Relaxed crystal structures

Mn2RuGe (P4/mmm), relaxed in r2SCAN:
{"group": "P4/mmm", "cell": {"a": 3.771, "c": 3.874}, "sites": [["Ge", "1a", 0, 0, 0], ["Ru", "1c", 0.5, 0.5, 0], ["Mn", "2e", 0, 0.5, 0.5]]}
